Relaxed structures from a DFT study of Bi at the Σ7 (321)[-111] symmetric tilt grain boundary in fcc Al

They can include metastable forms and reference structures, such as a clean host or a free molecule. Learned potentials proposed many of the starting structures, and made any amorphous part.

A periodic cell (Al207Bi), relaxed in r2SCAN with the first 28 atoms held:
208
Lattice="9.2253 -4.3147 0 9.2253 8.6294 0 0 0 28.6391" pbc="T T T"
Al 3.16 0 0.498
Al 10.078 0 0.498
Al 7.772 4.315 0.498
Al 14.691 4.314 0.498
Al 10.19 -2.713 0.655
Al 7.884 1.602 0.655
Al 14.803 1.602 0.655
Al 12.497 5.917 0.655
Al 7.652 -1.274 1.023
Al 5.346 3.041 1.023
Al 12.265 3.041 1.023
Al 9.959 7.356 1.023
Al 5.524 0.343 1.956
Al 12.442 0.342 1.956
Al 10.136 4.657 1.956
Al 17.055 4.657 1.956
Al 3.689 -1.026 26.801
Al 10.607 -1.027 26.801
Al 8.301 3.288 26.801
Al 15.22 3.288 26.801
Al 6.038 -2.318 27.451
Al 3.732 1.997 27.451
Al 10.65 1.996 27.451
Al 8.344 6.311 27.451
Al 5.859 0.366 27.942
Al 12.777 0.365 27.942
Al 10.471 4.68 27.942
Al 17.39 4.68 27.942
Al 5.514 -2.413 2.414
Al 3.208 1.901 2.414
Al 10.125 1.902 2.414
Al 7.818 6.211 2.42
Al 3.195 -0.973 2.978
Al 10.114 -0.972 2.979
Al 7.807 3.343 2.983
Al 14.727 3.341 2.977
Al 0.924 0.586 3.409
Al 7.842 0.586 3.409
Al 5.537 4.899 3.411
Al 12.456 4.901 3.404
Al 7.825 -2.145 3.991
Al 5.521 2.171 3.992
Al 12.439 2.172 3.984
Al 10.132 6.483 3.988
Al 5.519 -0.608 4.561
Al 12.44 -0.607 4.562
Al 10.13 3.707 4.563
Al 17.05 3.705 4.563
Al 3.213 0.92 5.061
Al 10.13 0.924 5.063
Al 7.824 5.234 5.072
Al 14.743 5.235 5.06
Al 10.128 -1.864 5.603
Al 7.822 2.454 5.616
Al 14.742 2.451 5.606
Al 12.435 6.762 5.601
Al 0.913 -0.309 6.126
Al 7.831 -0.303 6.128
Al 5.527 4.007 6.14
Al 12.445 4.007 6.122
Al 7.818 -3.084 6.667
Al 5.515 1.235 6.675
Al 12.434 1.234 6.664
Al 10.125 5.543 6.672
Al 5.516 -1.545 7.195
Al 3.212 2.77 7.193
Al 10.133 2.771 7.209
Al 7.831 7.085 7.205
Al 3.214 -0.01 7.726
Al 10.126 -0.005 7.735
Al 14.751 4.313 7.734
Al 7.826 4.309 7.759
Al 10.122 -2.79 8.259
Al 7.825 1.534 8.282
Al 14.751 1.541 8.265
Al 12.436 5.838 8.258
Al 7.825 -1.24 8.796
Al 5.524 3.073 8.835
Al 12.456 3.09 8.79
Al 10.145 7.393 8.805
Al 5.516 0.283 9.343
Al 12.442 0.31 9.311
Al 10.134 4.602 9.366
Al 17.054 4.613 9.357
Al 3.2 1.824 9.816
Al 5.525 -2.455 9.852
Al 10.145 1.856 9.87
Al 7.844 6.193 9.867
Al 3.237 -0.973 10.389
Al 10.096 -0.94 10.396
Al 14.787 3.395 10.42
Al 7.873 3.376 10.457
Al 0.878 0.592 10.935
Al 7.8 0.583 10.924
Al 5.568 4.933 10.899
Al 12.429 4.928 10.928
Al 12.44 2.255 11.422
Al 7.809 -2.155 11.469
Al 5.551 2.106 11.47
Al 10.152 6.478 11.463
Al 5.523 -0.591 12.197
Al 10.126 3.818 12.278
Al 17.055 3.775 12.257
Bi 12.366 -0.57 12.445
Al 3.182 0.816 12.415
Al 10.017 1.137 12.504
Al 14.755 5.302 12.461
Al 7.856 5.351 12.48
Al 7.727 2.311 13.126
Al 14.704 2.304 13.098
Al 12.443 6.607 13.136
Al 9.87 -2.235 13.259
Al 7.926 -0.375 13.622
Al 12.579 3.906 13.63
Al 5.768 3.977 13.727
Al 10.262 8.098 13.67
Al 10.549 -0.066 14.837
Al 3.704 0.044 14.847
Al 8.367 4.287 14.838
Al 15.214 4.291 14.828
Al 5.888 -1.604 14.969
Al 10.554 2.677 15.002
Al 8.177 6.994 15.009
Al 3.71 2.742 15.269
Al 10.77 5.585 15.339
Al 6.16 1.269 15.383
Al 8.382 -3.105 15.505
Al 13.041 1.276 15.479
Al 1.356 -0.354 16.315
Al 8.249 -0.369 16.304
Al 12.883 3.981 16.298
Al 6.012 3.986 16.358
Al 10.589 -1.917 16.791
Al 8.306 2.392 16.773
Al 15.209 2.419 16.796
Al 12.902 6.73 16.759
Al 10.62 0.944 17.328
Al 8.324 5.279 17.332
Al 15.218 5.28 17.324
Al 3.682 0.933 17.387
Al 5.958 -0.601 17.775
Al 10.582 3.711 17.77
Al 17.5 3.705 17.797
Al 12.898 -0.599 17.857
Al 10.604 6.449 18.349
Al 8.284 -2.181 18.364
Al 5.99 2.128 18.362
Al 12.903 2.141 18.355
Al 1.367 0.593 18.936
Al 8.292 0.591 18.921
Al 5.995 4.917 18.944
Al 12.901 4.912 18.917
Al 3.679 -0.946 19.445
Al 10.594 -0.936 19.44
Al 8.295 3.38 19.429
Al 15.208 3.384 19.433
Al 5.986 -2.466 19.972
Al 3.683 1.848 19.997
Al 10.601 1.85 19.97
Al 8.3 6.164 19.98
Al 5.982 0.29 20.5
Al 12.9 0.301 20.519
Al 10.594 4.606 20.496
Al 17.508 4.607 20.506
Al 8.296 -1.246 21.045
Al 5.996 3.068 21.047
Al 12.911 3.072 21.042
Al 10.605 7.381 21.043
Al 10.598 -2.79 21.577
Al 8.296 1.526 21.569
Al 15.214 1.529 21.578
Al 12.906 5.838 21.574
Al 3.683 -0.016 22.117
Al 10.602 -0.012 22.114
Al 8.298 4.302 22.112
Al 15.215 4.303 22.11
Al 5.991 -1.548 22.643
Al 3.685 2.767 22.65
Al 10.605 2.766 22.641
Al 8.299 7.082 22.645
Al 8.285 -3.09 23.183
Al 5.979 1.224 23.181
Al 12.897 1.227 23.185
Al 10.592 5.539 23.179
Al 1.387 -0.314 23.728
Al 8.305 -0.312 23.727
Al 6 4.003 23.727
Al 12.918 4 23.727
Al 10.603 -1.89 24.223
Al 8.298 2.423 24.22
Al 15.217 2.424 24.222
Al 12.91 6.737 24.222
Al 3.668 0.921 24.796
Al 10.585 0.921 24.794
Al 8.282 5.237 24.793
Al 15.199 5.236 24.794
Al 6.015 -0.602 25.286
Al 12.934 -0.601 25.289
Al 10.628 3.712 25.285
Al 17.548 3.713 25.288
Al 8.302 -2.167 25.84
Al 5.995 2.147 25.839
Al 12.914 2.148 25.84
Al 10.608 6.461 25.838
Al 1.397 0.541 26.583
Al 8.315 0.541 26.584
Al 6.008 4.856 26.582
Al 12.928 4.856 26.585

A periodic cell (Al207Bi), relaxed in r2SCAN with the first 28 atoms held:
208
Lattice="9.2253 -4.3147 0 9.2253 8.6294 0 0 0 28.6391" pbc="T T T"
Al 3.16 0 0.498
Al 10.078 0 0.498
Al 7.772 4.315 0.498
Al 14.691 4.314 0.498
Al 10.19 -2.713 0.655
Al 7.884 1.602 0.655
Al 14.803 1.602 0.655
Al 12.497 5.917 0.655
Al 7.652 -1.274 1.023
Al 5.346 3.041 1.023
Al 12.265 3.041 1.023
Al 9.959 7.356 1.023
Al 5.524 0.343 1.956
Al 12.442 0.342 1.956
Al 10.136 4.657 1.956
Al 17.055 4.657 1.956
Al 3.689 -1.026 26.801
Al 10.607 -1.027 26.801
Al 8.301 3.288 26.801
Al 15.22 3.288 26.801
Al 6.038 -2.318 27.451
Al 3.732 1.997 27.451
Al 10.65 1.996 27.451
Al 8.344 6.311 27.451
Al 5.859 0.366 27.942
Al 12.777 0.365 27.942
Al 10.471 4.68 27.942
Al 17.39 4.68 27.942
Al 5.514 -2.412 2.409
Al 3.208 1.903 2.412
Al 10.129 1.904 2.412
Al 7.822 6.217 2.409
Al 3.199 -0.969 2.977
Al 10.119 -0.969 2.979
Al 7.812 3.347 2.974
Al 14.73 3.346 2.977
Al 0.927 0.589 3.403
Al 7.848 0.59 3.398
Al 5.54 4.904 3.405
Al 12.459 4.905 3.401
Al 7.831 -2.139 3.981
Al 5.523 2.18 3.978
Al 12.444 2.173 3.986
Al 10.138 6.492 3.983
Al 5.524 -0.602 4.551
Al 12.444 -0.602 4.561
Al 10.138 3.714 4.555
Al 17.057 3.713 4.555
Al 7.83 5.247 5.049
Al 3.216 0.931 5.055
Al 10.139 0.929 5.06
Al 14.75 5.243 5.054
Al 10.137 -1.855 5.607
Al 7.832 2.465 5.589
Al 14.749 2.456 5.602
Al 12.442 6.776 5.601
Al 0.92 -0.294 6.123
Al 7.844 -0.296 6.111
Al 5.534 4.018 6.123
Al 12.455 4.016 6.12
Al 5.52 1.249 6.644
Al 7.834 -3.073 6.659
Al 12.446 1.241 6.67
Al 10.137 5.561 6.658
Al 5.53 -1.533 7.183
Al 3.221 2.783 7.205
Al 10.153 2.786 7.195
Al 7.837 7.096 7.191
Al 3.215 0.011 7.722
Al 10.146 0.008 7.745
Al 7.84 4.335 7.71
Al 14.758 4.313 7.723
Al 7.842 1.552 8.224
Al 10.141 -2.768 8.282
Al 14.758 1.539 8.268
Al 12.447 5.854 8.253
Al 7.846 -1.229 8.77
Al 5.537 3.084 8.795
Al 12.472 3.089 8.802
Al 10.139 7.404 8.795
Al 5.519 0.318 9.289
Al 10.159 4.639 9.337
Al 17.066 4.614 9.335
Al 12.45 0.306 9.355
Al 5.528 -2.457 9.809
Al 10.167 1.898 9.844
Al 3.223 1.886 9.87
Al 7.844 6.207 9.855
Al 7.869 3.437 10.332
Al 3.193 -0.922 10.366
Al 14.795 3.394 10.422
Al 10.165 -0.913 10.454
Al 7.847 0.642 10.806
Al 0.903 0.603 10.944
Al 5.531 4.902 10.916
Al 12.465 4.927 10.917
Al 7.844 -2.183 11.386
Al 5.549 2.153 11.462
Al 12.48 2.163 11.456
Al 10.155 6.497 11.471
Al 5.405 -0.611 11.923
Al 12.466 -0.564 12.224
Al 10.21 3.804 12.158
Al 17.053 3.773 12.237
Al 3.252 1 12.475
Al 10.219 1.05 12.46
Al 7.883 5.346 12.456
Al 14.773 5.326 12.466
Al 7.909 2.516 12.882
Al 10.134 -2.002 13.142
Al 14.725 2.297 13.071
Al 12.431 6.642 13.094
Al 1.034 -0.38 13.635
Al 5.704 3.932 13.601
Al 12.587 3.924 13.617
Bi 7.68 -0.287 13.745
Al 10.796 -0.002 14.825
Al 15.281 4.229 14.813
Al 8.314 4.264 14.841
Al 3.589 -0.019 14.882
Al 3.703 2.685 14.984
Al 10.529 2.69 14.971
Al 8.259 6.973 14.993
Al 5.615 -1.785 15.053
Al 13.139 1.296 15.321
Al 10.774 5.555 15.31
Al 8.408 -3.12 15.525
Al 5.957 1.179 15.788
Al 1.319 -0.403 16.325
Al 5.972 3.939 16.291
Al 12.897 3.964 16.286
Al 8.348 -0.368 16.469
Al 10.618 -1.939 16.737
Al 8.284 2.388 16.8
Al 15.221 2.388 16.79
Al 12.824 6.7 16.865
Al 10.624 0.962 17.324
Al 15.208 5.235 17.338
Al 8.303 5.251 17.335
Al 3.658 0.924 17.396
Al 12.879 -0.614 17.762
Al 10.579 3.704 17.759
Al 17.484 3.68 17.81
Al 5.962 -0.669 17.851
Al 12.907 2.122 18.344
Al 8.29 -2.224 18.403
Al 5.973 2.132 18.421
Al 10.564 6.426 18.394
Al 1.354 0.578 18.941
Al 5.978 4.889 18.924
Al 12.892 4.877 18.939
Al 8.288 0.593 18.987
Al 10.592 -0.949 19.421
Al 8.293 3.367 19.442
Al 15.201 3.358 19.446
Al 3.665 -0.955 19.473
Al 5.98 -2.499 19.996
Al 3.669 1.843 19.996
Al 10.603 1.839 19.973
Al 8.278 6.139 19.993
Al 5.971 0.276 20.526
Al 12.892 0.281 20.497
Al 10.586 4.587 20.509
Al 17.503 4.582 20.523
Al 12.906 3.049 21.049
Al 8.294 -1.263 21.062
Al 5.988 3.063 21.062
Al 10.595 7.367 21.059
Al 10.592 -2.8 21.581
Al 8.292 1.521 21.596
Al 15.204 1.512 21.578
Al 12.897 5.822 21.587
Al 3.676 -0.022 22.126
Al 10.6 -0.024 22.111
Al 8.293 4.291 22.122
Al 15.209 4.286 22.125
Al 10.602 2.754 22.648
Al 5.985 -1.562 22.656
Al 3.679 2.759 22.65
Al 8.292 7.067 22.656
Al 8.281 -3.101 23.192
Al 5.973 1.216 23.193
Al 12.894 1.216 23.184
Al 10.587 5.528 23.188
Al 1.384 -0.32 23.737
Al 8.305 -0.321 23.736
Al 5.997 3.995 23.736
Al 12.915 3.991 23.735
Al 10.601 -1.897 24.226
Al 8.296 2.416 24.232
Al 15.213 2.414 24.227
Al 12.906 6.729 24.23
Al 3.664 0.917 24.801
Al 10.587 0.916 24.795
Al 8.279 5.23 24.799
Al 15.197 5.23 24.801
Al 6.014 -0.606 25.292
Al 12.933 -0.605 25.29
Al 10.628 3.707 25.291
Al 17.545 3.707 25.293
Al 8.301 -2.171 25.843
Al 5.994 2.144 25.845
Al 12.914 2.144 25.843
Al 10.606 6.459 25.844
Al 1.395 0.539 26.589
Al 8.315 0.539 26.587
Al 6.009 4.853 26.588
Al 12.928 4.851 26.591

A periodic cell (Al207Bi), relaxed in r2SCAN with the first 28 atoms held:
208
Lattice="9.2253 -4.3147 0 9.2253 8.6294 0 0 0 28.6391" pbc="T T T"
Al 3.16 0 0.498
Al 10.078 0 0.498
Al 7.772 4.315 0.498
Al 14.691 4.314 0.498
Al 10.19 -2.713 0.655
Al 7.884 1.602 0.655
Al 14.803 1.602 0.655
Al 12.497 5.917 0.655
Al 7.652 -1.274 1.023
Al 5.346 3.041 1.023
Al 12.265 3.041 1.023
Al 9.959 7.356 1.023
Al 5.524 0.343 1.956
Al 12.442 0.342 1.956
Al 10.136 4.657 1.956
Al 17.055 4.657 1.956
Al 3.689 -1.026 26.801
Al 10.607 -1.027 26.801
Al 8.301 3.288 26.801
Al 15.22 3.288 26.801
Al 6.038 -2.318 27.451
Al 3.732 1.997 27.451
Al 10.65 1.996 27.451
Al 8.344 6.311 27.451
Al 5.859 0.366 27.942
Al 12.777 0.365 27.942
Al 10.471 4.68 27.942
Al 17.39 4.68 27.942
Al 5.519 -2.413 2.415
Al 3.211 1.903 2.415
Al 10.136 1.903 2.419
Al 7.826 6.219 2.41
Al 3.208 -0.968 2.981
Al 10.129 -0.964 2.983
Al 7.823 3.348 2.977
Al 14.738 3.346 2.981
Al 0.935 0.592 3.403
Al 7.856 0.594 3.409
Al 5.548 4.908 3.403
Al 12.466 4.902 3.405
Al 7.843 -2.136 3.984
Al 5.536 2.183 3.98
Al 12.457 2.175 3.996
Al 10.149 6.491 3.983
Al 5.536 -0.6 4.554
Al 12.455 -0.595 4.561
Al 10.155 3.712 4.566
Al 17.069 3.714 4.558
Al 3.23 0.931 5.061
Al 10.154 0.933 5.078
Al 7.85 5.248 5.051
Al 14.765 5.243 5.06
Al 10.148 -1.845 5.609
Al 7.851 2.463 5.608
Al 14.766 2.461 5.613
Al 12.458 6.769 5.606
Al 0.935 -0.295 6.115
Al 7.858 -0.292 6.123
Al 5.558 4.028 6.12
Al 12.478 4.021 6.136
Al 5.537 1.25 6.642
Al 7.846 -3.061 6.661
Al 12.466 1.246 6.686
Al 10.167 5.568 6.663
Al 5.55 -1.54 7.182
Al 3.242 2.79 7.188
Al 10.178 2.797 7.211
Al 7.861 7.097 7.188
Al 3.23 -0.003 7.721
Al 7.874 4.349 7.718
Al 10.168 0.031 7.774
Al 14.784 4.335 7.753
Al 10.145 -2.772 8.253
Al 7.873 1.563 8.251
Al 14.792 1.554 8.287
Al 12.49 5.867 8.295
Al 7.871 -1.218 8.792
Al 5.579 3.105 8.769
Al 12.511 3.098 8.812
Al 10.197 7.396 8.801
Al 5.505 0.306 9.271
Al 17.101 4.604 9.3
Al 10.198 4.651 9.349
Al 12.519 0.289 9.381
Al 3.195 1.835 9.788
Al 5.571 -2.408 9.874
Al 10.25 1.935 9.889
Al 7.878 6.231 9.863
Al 10.272 -0.925 10.431
Al 7.908 3.502 10.363
Al 3.291 -0.941 10.499
Al 14.843 3.425 10.454
Al 0.938 0.55 10.919
Al 5.606 4.933 10.974
Al 12.471 4.894 10.971
Al 5.334 2.241 11.336
Al 7.931 -2.305 11.388
Bi 7.747 0.714 11.361
Al 12.633 2.157 11.453
Al 10.162 6.479 11.481
Al 17.002 3.687 12.282
Al 10.182 3.792 12.277
Al 5.277 -0.551 12.54
Al 12.662 -0.414 12.53
Al 3.19 1.112 12.466
Al 10.441 1.092 12.514
Al 7.877 5.294 12.468
Al 14.803 5.402 12.483
Al 10.173 -1.945 13.02
Al 12.295 6.446 13.24
Al 14.684 1.79 13.516
Al 1.006 -0.369 13.616
Al 6.034 3.323 13.643
Al 12.697 3.754 13.616
Al 7.808 -1.094 13.781
Al 8.232 1.577 14.222
Al 3.555 -0.033 14.817
Al 8.365 4.227 14.786
Al 15.227 4.195 14.753
Al 10.515 -0.063 14.851
Al 8.216 6.961 14.985
Al 5.672 -1.715 15.123
Al 3.599 2.704 15.055
Al 10.603 2.721 15.067
Al 10.696 5.54 15.446
Al 8.324 -3.137 15.584
Al 5.919 1.172 15.641
Al 12.891 1.195 15.572
Al 1.276 -0.375 16.304
Al 8.194 -0.354 16.329
Al 5.935 3.974 16.253
Al 12.882 3.974 16.295
Al 15.173 2.367 16.743
Al 10.546 -1.933 16.789
Al 12.801 6.715 16.83
Al 8.248 2.414 16.853
Al 3.619 0.921 17.349
Al 8.27 5.236 17.303
Al 15.179 5.217 17.316
Al 10.561 0.924 17.354
Al 5.91 -0.653 17.829
Al 12.852 -0.638 17.798
Al 10.553 3.691 17.789
Al 17.445 3.655 17.803
Al 8.242 -2.206 18.373
Al 5.932 2.127 18.361
Al 12.87 2.118 18.352
Al 10.535 6.423 18.371
Al 1.322 0.573 18.933
Al 8.243 0.574 18.942
Al 5.947 4.887 18.905
Al 12.866 4.884 18.931
Al 10.557 -0.956 19.44
Al 15.173 3.351 19.427
Al 3.631 -0.955 19.456
Al 8.256 3.372 19.456
Al 5.949 -2.497 19.976
Al 3.64 1.828 19.981
Al 10.569 1.831 19.98
Al 8.253 6.138 19.977
Al 5.944 0.278 20.505
Al 12.868 0.278 20.498
Al 10.563 4.59 20.504
Al 17.475 4.588 20.504
Al 12.882 3.049 21.048
Al 5.958 3.056 21.046
Al 8.265 -1.264 21.053
Al 10.567 7.364 21.05
Al 10.568 -2.803 21.579
Al 8.265 1.512 21.579
Al 15.183 1.511 21.57
Al 12.876 5.823 21.579
Al 3.656 -0.027 22.12
Al 10.577 -0.027 22.112
Al 8.271 4.289 22.117
Al 15.19 4.286 22.111
Al 5.966 -1.562 22.644
Al 3.659 2.756 22.644
Al 10.581 2.753 22.646
Al 8.273 7.069 22.645
Al 8.263 -3.101 23.184
Al 5.957 1.215 23.183
Al 12.876 1.215 23.181
Al 10.571 5.53 23.183
Al 1.368 -0.32 23.727
Al 8.288 -0.321 23.728
Al 5.981 3.993 23.726
Al 12.902 3.991 23.727
Al 10.587 -1.898 24.224
Al 8.283 2.415 24.225
Al 15.2 2.416 24.221
Al 12.895 6.729 24.225
Al 3.655 0.916 24.797
Al 10.574 0.915 24.794
Al 8.267 5.231 24.795
Al 15.186 5.229 24.793
Al 6.005 -0.606 25.285
Al 12.924 -0.607 25.286
Al 10.618 3.707 25.285
Al 17.536 3.708 25.285
Al 8.294 -2.171 25.839
Al 5.988 2.144 25.839
Al 12.908 2.143 25.838
Al 10.601 6.457 25.84
Al 1.391 0.539 26.582
Al 8.311 0.54 26.585
Al 6.006 4.855 26.583
Al 12.926 4.854 26.582

A periodic cell (Al208), relaxed in r2SCAN with the first 28 atoms held:
208
Lattice="9.2253 -4.3147 0 9.2253 8.6294 0 0 0 28.6391" pbc="T T T"
Al 3.16 0 0.498
Al 10.078 0 0.498
Al 7.772 4.315 0.498
Al 14.691 4.314 0.498
Al 10.19 -2.713 0.655
Al 7.884 1.602 0.655
Al 14.803 1.602 0.655
Al 12.497 5.917 0.655
Al 7.652 -1.274 1.023
Al 5.346 3.041 1.023
Al 12.265 3.041 1.023
Al 9.959 7.356 1.023
Al 5.524 0.343 1.956
Al 12.442 0.342 1.956
Al 10.136 4.657 1.956
Al 17.055 4.657 1.956
Al 3.689 -1.026 26.801
Al 10.607 -1.027 26.801
Al 8.301 3.288 26.801
Al 15.22 3.288 26.801
Al 6.038 -2.318 27.451
Al 3.732 1.997 27.451
Al 10.65 1.996 27.451
Al 8.344 6.311 27.451
Al 5.859 0.366 27.942
Al 12.777 0.365 27.942
Al 10.471 4.68 27.942
Al 17.39 4.68 27.942
Al 5.512 -2.417 2.426
Al 3.206 1.898 2.427
Al 10.125 1.898 2.427
Al 7.819 6.213 2.427
Al 3.193 -0.973 2.989
Al 10.112 -0.973 2.989
Al 7.805 3.342 2.989
Al 14.724 3.342 2.989
Al 0.92 0.584 3.421
Al 7.839 0.584 3.422
Al 5.533 4.898 3.421
Al 12.452 4.898 3.421
Al 7.824 -2.148 4.004
Al 5.517 2.167 4.004
Al 12.436 2.167 4.005
Al 10.13 6.481 4.004
Al 5.515 -0.609 4.576
Al 12.434 -0.609 4.577
Al 10.127 3.705 4.577
Al 17.046 3.705 4.576
Al 3.207 0.919 5.083
Al 10.126 0.919 5.083
Al 7.82 5.234 5.083
Al 14.738 5.234 5.083
Al 10.124 -1.865 5.629
Al 7.818 2.45 5.629
Al 14.737 2.449 5.629
Al 12.431 6.764 5.628
Al 0.908 -0.309 6.151
Al 7.827 -0.309 6.152
Al 5.521 4.006 6.151
Al 12.44 4.006 6.151
Al 7.815 -3.085 6.694
Al 5.508 1.23 6.694
Al 12.428 1.23 6.694
Al 10.121 5.544 6.694
Al 5.516 -1.546 7.227
Al 3.21 2.769 7.228
Al 10.128 2.769 7.228
Al 7.822 7.084 7.228
Al 3.207 -0.008 7.767
Al 10.126 -0.008 7.767
Al 7.819 4.307 7.767
Al 14.738 4.307 7.767
Al 10.123 -2.789 8.299
Al 7.817 1.526 8.299
Al 14.736 1.526 8.299
Al 12.43 5.84 8.299
Al 7.83 -1.246 8.837
Al 5.524 3.069 8.837
Al 12.442 3.069 8.837
Al 10.136 7.384 8.837
Al 5.507 0.289 9.383
Al 12.426 0.289 9.383
Al 10.12 4.604 9.383
Al 17.039 4.604 9.383
Al 5.513 -2.45 9.885
Al 3.207 1.864 9.885
Al 10.126 1.865 9.885
Al 7.819 6.18 9.885
Al 3.227 -0.943 10.457
Al 10.145 -0.944 10.457
Al 7.839 3.372 10.457
Al 14.758 3.371 10.457
Al 0.883 0.58 10.95
Al 7.802 0.58 10.951
Al 5.496 4.895 10.951
Al 12.415 4.894 10.95
Al 7.819 -2.171 11.501
Al 5.513 2.144 11.5
Al 12.432 2.144 11.501
Al 10.126 6.459 11.501
Al 12.419 -0.565 12.247
Al 17.033 3.75 12.249
Al 10.113 3.751 12.249
Al 5.5 -0.565 12.25
Al 3.211 1.003 12.477
Al 10.131 1.003 12.476
Al 7.823 5.318 12.477
Al 14.742 5.318 12.476
Al 10.086 -2.021 13.123
Al 7.781 2.294 13.123
Al 14.699 2.294 13.124
Al 12.393 6.609 13.123
Al 1.038 -0.394 13.623
Al 7.958 -0.393 13.623
Al 5.65 3.92 13.623
Al 12.57 3.922 13.623
Al 3.734 -0.025 14.818
Al 10.65 -0.026 14.819
Al 8.347 4.289 14.818
Al 15.266 4.291 14.818
Al 5.934 -1.624 14.982
Al 3.624 2.689 14.983
Al 10.546 2.689 14.983
Al 8.239 7.004 14.981
Al 8.465 -3.058 15.343
Al 6.158 1.258 15.342
Al 13.078 1.255 15.339
Al 10.771 5.573 15.342
Al 1.373 -0.355 16.277
Al 8.292 -0.356 16.278
Al 5.987 3.96 16.278
Al 12.905 3.96 16.277
Al 15.218 2.399 16.749
Al 12.911 6.713 16.75
Al 10.603 -1.917 16.751
Al 8.298 2.398 16.751
Al 3.701 0.956 17.308
Al 10.62 0.957 17.308
Al 8.315 5.272 17.307
Al 15.234 5.272 17.308
Al 5.975 -0.601 17.745
Al 12.894 -0.601 17.744
Al 10.588 3.713 17.744
Al 17.507 3.714 17.744
Al 8.298 -2.183 18.327
Al 5.991 2.132 18.327
Al 12.911 2.132 18.325
Al 10.605 6.447 18.326
Al 1.378 0.591 18.898
Al 8.297 0.591 18.898
Al 5.99 4.907 18.897
Al 12.91 4.906 18.898
Al 3.686 -0.937 19.407
Al 10.605 -0.937 19.407
Al 8.298 3.378 19.406
Al 15.217 3.378 19.407
Al 10.606 1.85 19.95
Al 8.3 6.165 19.949
Al 5.994 -2.465 19.95
Al 3.687 1.85 19.951
Al 5.984 0.292 20.476
Al 12.904 0.292 20.475
Al 10.597 4.606 20.475
Al 17.516 4.606 20.475
Al 8.303 -1.248 21.017
Al 5.997 3.067 21.017
Al 12.916 3.067 21.017
Al 10.61 7.382 21.017
Al 15.216 1.526 21.55
Al 10.603 -2.789 21.551
Al 8.297 1.526 21.55
Al 12.91 5.84 21.55
Al 3.687 -0.014 22.091
Al 10.606 -0.013 22.091
Al 8.3 4.301 22.09
Al 15.219 4.301 22.091
Al 5.994 -1.549 22.624
Al 3.688 2.766 22.624
Al 10.607 2.765 22.624
Al 8.301 7.08 22.624
Al 8.287 -3.091 23.162
Al 5.981 1.224 23.162
Al 12.9 1.224 23.162
Al 10.594 5.538 23.162
Al 1.388 -0.314 23.709
Al 8.307 -0.314 23.709
Al 6.001 4.001 23.709
Al 12.92 4 23.709
Al 10.606 -1.891 24.209
Al 8.3 2.425 24.208
Al 15.218 2.424 24.209
Al 12.912 6.739 24.209
Al 3.669 0.92 24.782
Al 10.589 0.92 24.782
Al 8.282 5.235 24.781
Al 15.201 5.235 24.782
Al 6.015 -0.603 25.276
Al 12.934 -0.603 25.276
Al 10.628 3.712 25.277
Al 17.547 3.712 25.276
Al 8.302 -2.169 25.828
Al 5.995 2.146 25.828
Al 12.914 2.146 25.829
Al 10.608 6.46 25.829
Al 1.396 0.541 26.573
Al 8.315 0.541 26.572
Al 6.008 4.856 26.573
Al 12.927 4.856 26.573
